Relaxed surfaces of Sc4ZrO (R-3m)

Miller indices refer to the conventional cell with roughly a = 3.2 Å, c = 39.6 Å. A slab's termination, or an adsorbate's site, needn't be the most stable one. Unless it was free, the lattice is the bulk crystal's, which may come from another functional.

A (01-18) slab (10 O, 40 Sc and 10 Zr atoms), relaxed in r2SCAN:
60
Lattice="3.2259 0 0 0 30.2822 0 0 0 25.4149" pbc="T T F"
Sc 0 3.927 7.561
Sc 0 19.068 7.561
Sc 1.613 9.745 7.797
Sc 1.613 24.886 7.797
O 0 8.277 7.893
O 0 23.418 7.893
Zr 0 0.762 8.012
Zr 0 15.903 8.012
Sc 1.613 6.708 8.129
Sc 0 12.675 8.083
Sc 1.613 21.849 8.129
Sc 0 27.816 8.083
Sc 1.613 2.498 9.928
Sc 1.613 17.639 9.928
Sc 0 8.474 10.162
Zr 1.613 14.424 10.16
Sc 0 23.615 10.162
Zr 1.613 29.565 10.16
O 1.613 6.867 10.321
O 1.613 22.008 10.321
Sc 0 5.312 10.434
Sc 0 20.453 10.434
Sc 1.613 11.306 10.537
Sc 1.613 26.447 10.537
Sc 0 1.076 12.355
Sc 0 16.217 12.355
Sc 1.613 7.068 12.548
Sc 1.613 22.209 12.548
O 0 5.498 12.707
Zr 0 13.069 12.707
O 0 20.64 12.707
Zr 0 28.21 12.707
Sc 1.613 3.929 12.867
Sc 1.613 19.07 12.867
Sc 0 9.921 13.06
Sc 0 25.062 13.06
Sc 1.613 14.832 14.878
Sc 1.613 29.974 14.878
Sc 0 5.685 14.981
Sc 0 20.827 14.981
O 1.613 4.13 15.094
O 1.613 19.271 15.094
Sc 0 2.523 15.253
Zr 1.613 11.714 15.254
Sc 0 17.664 15.253
Zr 1.613 26.855 15.254
Sc 1.613 8.499 15.487
Sc 1.613 23.64 15.487
Sc 1.613 4.289 17.286
Sc 0 13.463 17.332
Sc 1.613 19.43 17.286
Sc 0 28.604 17.332
Zr 0 10.235 17.403
Zr 0 25.377 17.403
O 0 2.72 17.522
O 0 17.861 17.522
Sc 1.613 1.252 17.618
Sc 1.613 16.393 17.618
Sc 0 7.07 17.853
Sc 0 22.211 17.853

A (1 0 -1 10) slab (10 O, 40 Sc and 10 Zr atoms), relaxed in r2SCAN:
60
Lattice="3.2259 0 0 0 32.2784 0 0 0 25.6955" pbc="T T F"
Sc 1.613 12.351 7.554
Sc 1.613 28.49 7.554
Sc 1.613 15.871 7.761
Sc 1.613 32.01 7.761
Zr 0 9.744 8.317
Zr 0 25.883 8.317
O 1.613 1.596 8.652
O 1.613 17.735 8.652
Sc 1.613 6.891 8.909
Sc 1.613 23.03 8.909
Sc 1.613 3.587 9.161
Sc 1.613 19.726 9.161
Sc 0 14.006 9.816
Sc 0 30.145 9.816
Sc 0 1.035 10.005
Sc 0 17.174 10.005
Zr 1.613 11.278 10.443
Zr 1.613 27.417 10.443
O 0 3.186 10.626
O 0 19.325 10.626
Sc 0 8.586 11.13
Sc 0 24.725 11.13
Sc 0 5.32 11.304
Sc 0 21.459 11.304
Sc 1.613 2.73 12.196
Sc 1.613 18.869 12.196
Sc 1.613 15.543 12.254
Sc 1.613 31.683 12.254
O 1.613 4.836 12.848
Zr 0 12.906 12.848
O 1.613 20.975 12.848
Zr 0 29.045 12.848
Sc 1.613 10.268 13.441
Sc 1.613 26.407 13.441
Sc 1.613 6.942 13.499
Sc 1.613 23.082 13.499
Sc 0 4.352 14.392
Sc 0 20.492 14.392
Sc 0 1.086 14.565
Sc 0 17.225 14.565
O 0 6.487 15.069
O 0 22.626 15.069
Zr 1.613 14.534 15.253
Zr 1.613 30.673 15.253
Sc 0 8.638 15.691
Sc 0 24.777 15.691
Sc 0 11.805 15.879
Sc 0 27.945 15.879
Sc 1.613 6.085 16.535
Sc 1.613 22.225 16.535
Sc 1.613 2.782 16.786
Sc 1.613 18.921 16.786
O 1.613 8.076 17.043
O 1.613 24.215 17.043
Zr 0 16.067 17.378
Zr 0 32.206 17.378
Sc 1.613 9.94 17.935
Sc 1.613 26.079 17.935
Sc 1.613 13.46 18.141
Sc 1.613 29.599 18.141

A (10-17) slab (10 O, 40 Sc and 10 Zr atoms, net moment 1.4 μB), relaxed in r2SCAN:
60
Lattice="3.2259 0 0 0 29.4105 0 0 0 27.5212" pbc="T T F"
O 0 0.171 7.889
Sc 0 10.654 8.46
Sc 1.613 25.274 8.482
Sc 0 2.004 8.667
Sc 1.613 28.705 8.727
Sc 1.613 16.618 8.762
Zr 1.613 8.028 8.882
Zr 0 22.647 8.928
Sc 0 5.2 8.978
Sc 0 14.002 9
Sc 1.613 19.83 9.054
O 1.613 1.256 9.982
O 0 16.011 10.165
Sc 1.613 11.975 10.905
Sc 0 26.635 10.865
Sc 1.613 3.253 11.075
Zr 0 9.205 11.205
Sc 0 17.957 11.154
Zr 1.613 23.89 11.231
Sc 0 0.517 11.407
Sc 1.613 6.461 11.488
Sc 1.613 15.207 11.469
Sc 0 21.142 11.559
O 0 2.483 12.481
O 1.613 17.195 12.566
Sc 1.613 27.89 13.425
Sc 0 13.187 13.475
Sc 0 4.452 13.566
Sc 1.613 19.17 13.653
Zr 1.613 10.449 13.761
Zr 0 25.154 13.761
Sc 1.613 1.727 13.868
Sc 0 7.71 14.047
Sc 0 16.446 13.955
Sc 1.613 22.418 14.096
O 1.613 3.702 14.955
O 0 18.414 15.04
Sc 1.613 14.437 16.034
Sc 0 29.166 15.962
Sc 1.613 5.691 16.053
Sc 0 20.381 16.114
Zr 0 11.693 16.316
Zr 1.613 26.418 16.29
Sc 0 2.94 16.367
Sc 1.613 17.645 16.447
Sc 1.613 8.923 16.616
Sc 0 23.673 16.656
O 0 4.886 17.357
O 1.613 19.642 17.539
Sc 1.613 1.067 18.467
Sc 0 6.895 18.521
Sc 0 15.697 18.543
Zr 1.613 12.87 18.64
Zr 0 27.661 18.593
Sc 1.613 4.28 18.76
Sc 1.613 21.603 18.794
Sc 0 18.894 18.854
Sc 1.613 25.034 19.039
Sc 0 10.244 19.061
O 0 20.726 19.632

A (0001) slab (2 O, 8 Sc and 2 Zr atoms, net moment 1.2 μB), relaxed in r2SCAN with the first 7 atoms held:
12
Lattice="3.2259 0 0 -1.613 2.7937 0 0 0 38.6473" pbc="T T F"
Sc 0 0 12.77
Zr 0 1.862 15.368
Sc 1.613 0.931 17.966
Sc 0 1.862 20.681
O 0 0 21.959
Sc 1.613 0.931 23.236
Sc 0 1.862 25.951
Sc 0 0 7.543
O 1.613 0.931 8.776
Sc 0 1.862 10.054
Zr 1.613 0.931 28.62
Sc 0 0 31.096

A (01-15) slab (8 O, 32 Sc and 8 Zr atoms, net moment 1.3 μB), relaxed in r2SCAN:
48
Lattice="3.2259 0 0 0 27.9594 0 0 0 25.5369" pbc="T T F"
Zr 1.613 21.498 7.65
Sc 1.613 18.417 8.264
Sc 0 4.482 8.399
Sc 0 15.416 8.505
Sc 1.613 1.589 8.556
O 0 0.141 8.821
O 1.613 14.012 8.832
Sc 0 23.629 9.24
Sc 1.613 9.655 9.288
Sc 0 12.499 9.362
Sc 1.613 26.665 9.352
Zr 0 20.498 9.992
Zr 1.613 6.539 10.238
Sc 0 17.444 10.902
Sc 1.613 3.52 10.982
Sc 1.613 14.6 11.049
Sc 0 0.653 11.07
O 0 13.028 11.49
O 1.613 27.043 11.512
Sc 1.613 22.621 11.847
Sc 0 25.526 11.821
Sc 0 8.67 11.889
Sc 1.613 11.528 11.867
Zr 0 5.647 12.738
Zr 1.613 19.516 12.812
Sc 1.613 16.497 13.649
Sc 0 2.537 13.688
Sc 0 13.634 13.681
Sc 1.613 27.591 13.7
O 0 26.082 14.013
O 1.613 12.132 14.063
Sc 0 10.561 14.5
Sc 1.613 24.512 14.457
Sc 1.613 7.718 14.624
Sc 0 21.645 14.561
Zr 0 18.627 15.308
Zr 1.613 4.662 15.541
Sc 1.613 12.667 16.189
Sc 0 26.47 16.177
Sc 1.613 1.527 16.28
Sc 0 15.514 16.256
O 0 11.158 16.707
O 1.613 25.033 16.708
Sc 1.613 9.741 17.047
Sc 0 23.587 16.981
Sc 1.613 20.691 17.145
Sc 0 6.773 17.257
Zr 0 3.69 17.884

A (0 2 -2 13) slab (10 O, 40 Sc and 10 Zr atoms, net moment 1.2 μB), relaxed in r2SCAN with the first 22 atoms held:
60
Lattice="3.2259 0 0 1.613 29.0097 0 0 0 27.3728" pbc="T T F"
Sc 3.226 0.383 11.63
Sc 1.613 3.24 11.917
O 3.226 27.844 11.943
Sc 3.226 23.438 11.969
Sc 1.613 26.295 12.256
Zr 3.226 20.3 12.578
Sc 1.613 14.305 12.899
Sc 3.226 8.35 13.239
O 3.226 12.756 13.212
Sc 3.226 17.162 13.186
Sc 1.613 11.207 13.526
Zr 3.226 5.212 13.847
Sc 3.226 28.227 14.169
Sc 3.226 2.074 14.455
Sc 1.613 22.272 14.508
O 1.613 26.678 14.482
Sc 3.226 25.129 14.795
Zr 1.613 19.134 15.117
Sc 3.226 13.139 15.438
Sc 1.613 15.996 15.725
Sc 1.613 7.185 15.778
O 1.613 11.59 15.751
Zr 3.226 22.626 7.676
Sc 1.613 16.563 7.952
Sc 3.226 19.514 8.045
Sc 3.226 10.744 8.217
O 3.226 15.113 8.165
Sc 1.613 13.566 8.541
Zr 3.226 7.626 8.952
Sc 1.613 1.495 9.219
Sc 3.226 4.416 9.341
O 3.226 0.02 9.382
Sc 1.613 24.616 9.458
Sc 3.226 27.549 9.793
Zr 1.613 21.464 9.96
Sc 3.226 15.498 10.409
Sc 1.613 18.343 10.58
Sc 1.613 9.533 10.698
O 1.613 13.908 10.706
Sc 3.226 12.369 10.962
Zr 1.613 6.35 11.229
Sc 3.226 10.018 16.004
Zr 1.613 4.071 16.469
Sc 1.613 27.052 16.735
Sc 1.613 0.886 16.998
O 3.226 25.51 16.99
Sc 3.226 21.064 17.091
Sc 1.613 23.92 17.268
Zr 3.226 17.982 17.545
Sc 1.613 11.99 17.896
O 3.226 10.412 18.216
Sc 3.226 14.796 18.22
Sc 3.226 6.025 18.346
Sc 1.613 8.942 18.455
Zr 3.226 2.794 18.745
Sc 3.226 25.829 19.157
O 1.613 24.28 19.498
Sc 1.613 28.666 19.473
Sc 1.613 19.891 19.584
Sc 3.226 22.797 19.709

A (0 2 -2 19) slab (10 O, 40 Sc and 10 Zr atoms, net moment 0.6 μB), relaxed in r2SCAN with the first 24 atoms held:
60
Lattice="3.2259 0 0 1.613 31.7501 0 0 0 26.1788" pbc="T T F"
Sc 1.613 30.511 10.98
Zr 1.613 27.316 11.078
Sc 1.613 24.12 11.177
Sc 1.613 4.693 11.597
Sc 1.613 1.534 11.72
O 3.226 3.114 11.658
Sc 3.226 13.857 12.139
Zr 3.226 10.662 12.238
Sc 3.226 7.467 12.337
O 3.226 18.21 12.818
Sc 1.613 19.79 12.756
Sc 1.613 16.631 12.88
Sc 3.226 28.954 13.299
Zr 3.226 25.759 13.398
Sc 3.226 22.564 13.497
Sc 3.226 3.136 13.916
O 1.613 1.557 13.978
Sc 1.613 31.728 14.039
Sc 1.613 12.3 14.459
Zr 1.613 9.105 14.558
Sc 1.613 5.91 14.656
O 1.613 16.654 15.138
Sc 3.226 18.233 15.076
Sc 3.226 15.074 15.199
Sc 3.226 17.008 7.558
Sc 3.226 10.604 7.734
Zr 3.226 13.789 7.758
O 3.226 21.339 8.245
Sc 1.613 19.742 8.329
Sc 1.613 22.821 8.263
Sc 1.613 0.361 8.734
Sc 3.226 25.695 8.863
Zr 3.226 28.9 8.974
O 1.613 4.733 9.297
Sc 3.226 6.175 9.356
Sc 3.226 3.124 9.477
Zr 1.613 12.177 9.809
Sc 1.613 15.409 9.803
Sc 1.613 9.067 10.039
Sc 3.226 18.174 10.531
O 1.613 19.744 10.524
Sc 3.226 21.351 10.502
Sc 1.613 27.377 15.723
Sc 1.613 20.995 15.819
Zr 1.613 24.229 15.843
O 3.226 0.042 16.229
Sc 1.613 1.596 16.18
Sc 3.226 30.169 16.312
Zr 3.226 7.52 16.658
Sc 3.226 10.723 16.779
Sc 3.226 4.294 16.977
Sc 1.613 16.681 17.332
Sc 1.613 13.589 17.406
O 3.226 15.083 17.43
Zr 3.226 22.592 17.859
Sc 3.226 19.406 18.076
Sc 3.226 25.818 18.055
Sc 1.613 31.733 18.339
Sc 1.613 28.757 18.582
O 3.226 30.249 18.646

A (0 1 -1 14) slab (12 O, 48 Sc and 12 Zr atoms), relaxed in r2SCAN:
72
Lattice="3.2259 0 0 0 37.0797 0 0 0 25.937" pbc="T T F"
Sc 1.613 2.265 7.476
Sc 1.613 20.805 7.476
O 0 14.638 7.996
O 0 33.178 7.996
Zr 1.613 5.374 8.076
Sc 1.613 13.073 8.053
Zr 1.613 23.914 8.076
Sc 1.613 31.613 8.053
Sc 1.613 16.05 8.333
Sc 1.613 34.59 8.333
Sc 1.613 8.672 8.457
Sc 1.613 27.212 8.457
Sc 0 0.291 9.477
Sc 0 18.831 9.477
Zr 0 3.408 9.809
Zr 0 21.948 9.809
Sc 0 11.116 9.861
Sc 0 29.656 9.861
O 1.613 12.612 10.143
O 1.613 31.151 10.143
Sc 0 14.207 10.317
Sc 0 32.746 10.317
Sc 0 6.605 10.371
Sc 0 25.145 10.371
Sc 1.613 16.815 11.44
Sc 1.613 35.355 11.44
Sc 1.613 9.118 11.693
Sc 1.613 27.658 11.693
Zr 1.613 1.389 11.986
O 0 10.678 12.027
Zr 1.613 19.929 11.986
O 0 29.218 12.027
Sc 1.613 12.254 12.32
Sc 1.613 30.794 12.32
Sc 1.613 4.565 12.398
Sc 1.613 23.105 12.398
Sc 0 14.833 13.539
Sc 0 33.373 13.539
Sc 0 7.145 13.617
Sc 0 25.685 13.617
O 1.613 8.72 13.91
O 1.613 27.26 13.91
Zr 0 18.01 13.951
Zr 0 36.549 13.951
Sc 0 10.28 14.244
Sc 0 28.82 14.244
Sc 0 2.583 14.497
Sc 0 21.123 14.497
Sc 1.613 5.192 15.62
Sc 1.613 12.794 15.566
Sc 1.613 23.732 15.62
Sc 1.613 31.334 15.566
O 0 6.787 15.794
O 0 25.327 15.794
Sc 1.613 8.282 16.076
Zr 1.613 15.99 16.128
Sc 1.613 26.822 16.076
Zr 1.613 34.53 16.128
Sc 1.613 0.567 16.46
Sc 1.613 19.107 16.46
Sc 0 10.726 17.48
Sc 0 29.266 17.48
Sc 0 3.348 17.604
Sc 0 21.888 17.604
O 1.613 4.76 17.941
Sc 0 6.325 17.884
Zr 0 14.025 17.861
O 1.613 23.3 17.941
Sc 0 24.865 17.884
Zr 0 32.565 17.861
Sc 0 17.133 18.461
Sc 0 35.673 18.461

A (0001) slab (4 O, 16 Sc and 4 Zr atoms), relaxed in r2SCAN:
24
Lattice="3.2259 0 0 0 5.5875 0 0 0 41.3629" pbc="T T F"
O 0 1.859 7.841
Sc 1.613 2.827 8.493
Sc 0 0.184 8.907
Sc 0 3.719 11.444
Sc 1.613 0.949 11.554
Zr 1.613 2.821 14.068
Zr 0 5.576 14.104
Sc 0 1.866 16.686
Sc 1.613 4.656 16.693
Sc 1.613 2.795 19.397
Sc 0 5.587 19.41
O 1.613 0.931 20.681
O 0 3.725 20.681
Sc 0 1.864 21.952
Sc 1.613 4.655 21.964
Sc 1.613 2.795 24.669
Sc 0 5.585 24.676
Zr 0 1.875 27.258
Zr 1.613 4.63 27.294
Sc 1.613 0.914 29.808
Sc 0 3.731 29.918
Sc 0 1.679 32.455
Sc 1.613 4.623 32.869
O 0 0.003 33.521

A (01-12) slab (8 O, 32 Sc and 8 Zr atoms), relaxed in r2SCAN:
48
Lattice="3.2259 0 0 0 26.6248 0 0 0 25.8699" pbc="T T F"
Sc 1.613 3.821 7.493
Sc 1.613 17.133 7.493
Sc 0 1.034 8.194
Sc 0 14.347 8.194
Zr 0 6.181 8.817
O 1.613 12.987 8.764
Zr 0 19.493 8.817
O 1.613 26.299 8.764
Sc 0 11.677 9.572
Sc 0 24.989 9.572
Sc 1.613 8.741 10.103
Sc 1.613 22.053 10.103
Sc 0 3.436 10.214
Sc 0 16.749 10.214
Sc 1.613 0.642 10.85
Sc 1.613 13.954 10.85
Zr 1.613 5.922 11.421
Zr 1.613 19.234 11.421
O 0 12.532 11.61
O 0 25.844 11.61
Sc 1.613 11.124 12.235
Sc 1.613 24.436 12.235
Sc 0 8.301 12.837
Sc 0 21.614 12.837
Sc 1.613 3.057 13.033
Sc 1.613 16.369 13.033
Sc 0 0.234 13.635
Sc 0 13.546 13.635
O 1.613 12.139 14.26
O 1.613 25.451 14.26
Zr 0 5.436 14.449
Zr 0 18.749 14.449
Sc 0 10.716 15.02
Sc 0 24.029 15.02
Sc 1.613 7.922 15.656
Sc 1.613 21.234 15.656
Sc 0 2.617 15.767
Sc 0 15.93 15.767
Sc 1.613 12.993 16.298
Sc 1.613 26.306 16.298
Zr 1.613 5.177 17.053
O 0 11.684 17.106
Zr 1.613 18.489 17.053
O 0 24.996 17.106
Sc 1.613 10.324 17.676
Sc 1.613 23.636 17.676
Sc 0 7.537 18.377
Sc 0 20.85 18.377

A (0 1 -1 11) slab (10 O, 40 Sc and 10 Zr atoms, net moment 0.1 μB), relaxed in r2SCAN:
60
Lattice="3.2259 0 0 0 33.3877 0 0 0 26.1264" pbc="T T F"
Sc 1.613 1.195 7.842
O 0 33.129 7.753
Sc 1.613 31.593 8.033
Sc 0 4.2 8.4
Zr 0 7.455 8.649
Sc 0 10.767 8.621
Sc 1.613 21.138 8.571
Zr 1.613 24.286 8.863
Sc 1.613 27.57 8.887
Sc 1.613 13.544 9.531
O 0 15.168 9.537
Sc 1.613 16.609 9.729
Sc 0 30.026 10.12
Sc 0 33.14 10.097
O 1.613 31.548 10.161
Zr 1.613 5.728 10.628
Sc 1.613 2.565 10.693
Sc 0 19.397 10.718
Sc 1.613 8.965 10.754
Zr 0 22.518 10.798
Sc 0 25.747 11.031
Sc 0 11.781 11.569
O 1.613 13.332 11.701
Sc 0 14.962 11.831
Sc 1.613 28.312 12.194
O 0 29.883 12.313
Sc 1.613 31.487 12.363
Sc 1.613 17.547 12.829
Sc 0 7.21 13.022
Sc 0 0.912 13.105
Zr 0 4.061 13.063
Zr 1.613 20.755 13.063
Sc 1.613 23.963 13.297
Sc 1.613 10.023 13.763
O 0 11.627 13.814
Sc 1.613 13.198 13.933
Sc 0 26.548 14.295
O 1.613 28.178 14.425
Sc 0 29.729 14.557
Sc 0 15.763 15.096
Zr 0 18.992 15.328
Sc 1.613 5.557 15.433
Sc 0 22.113 15.408
Sc 1.613 32.545 15.373
Zr 1.613 2.395 15.499
Sc 0 8.37 16.029
O 1.613 9.962 15.966
Sc 0 11.484 16.006
Sc 1.613 24.901 16.398
O 0 26.342 16.589
Sc 1.613 27.966 16.595
Sc 1.613 13.94 17.24
Zr 1.613 17.224 17.263
Zr 0 0.668 17.477
Sc 0 30.744 17.505
Sc 1.613 20.372 17.556
Sc 0 3.922 17.726
Sc 1.613 9.917 18.093
Sc 1.613 6.928 18.285
O 0 8.381 18.373

A (01-15) slab (8 O, 32 Sc and 8 Zr atoms, net moment 1.8 μB), relaxed in r2SCAN:
48
Lattice="3.2259 0 0 0 27.9594 0 0 0 26.4423" pbc="T T F"
Sc 0 19.226 7.543
Sc 1.613 16.378 7.717
O 0 14.931 8.077
Sc 0 10.607 8.49
Sc 1.613 13.433 8.559
Zr 1.613 21.318 9.273
Zr 0 7.588 9.435
Sc 0 4.453 10.023
Sc 1.613 1.513 10.209
Sc 1.613 18.368 10.156
Sc 0 15.507 10.26
O 0 0.085 10.496
O 1.613 13.969 10.701
Sc 0 23.594 10.998
Sc 1.613 26.585 11.037
Sc 1.613 9.6 11.071
Sc 0 12.468 11.077
Zr 1.613 6.522 11.786
Zr 0 20.579 11.787
Sc 0 0.619 12.74
Sc 1.613 3.491 12.674
Sc 0 17.437 12.841
Sc 1.613 14.559 12.912
O 0 13.056 13.245
O 1.613 27.022 13.197
Sc 0 25.519 13.531
Sc 1.613 22.641 13.601
Sc 1.613 11.499 13.703
Sc 0 8.627 13.768
Zr 0 5.596 14.656
Zr 1.613 19.499 14.655
Sc 0 2.519 15.371
Sc 0 13.493 15.405
Sc 1.613 16.484 15.445
Sc 1.613 27.61 15.366
O 0 26.109 15.741
O 1.613 12.034 15.947
Sc 0 10.606 16.233
Sc 1.613 24.571 16.182
Sc 0 21.71 16.287
Sc 1.613 7.665 16.419
Zr 1.613 4.53 17.008
Zr 0 18.76 17.169
Sc 0 26.645 17.883
Sc 1.613 1.512 17.952
O 1.613 25.147 18.365
Sc 0 23.7 18.725
Sc 1.613 20.852 18.899
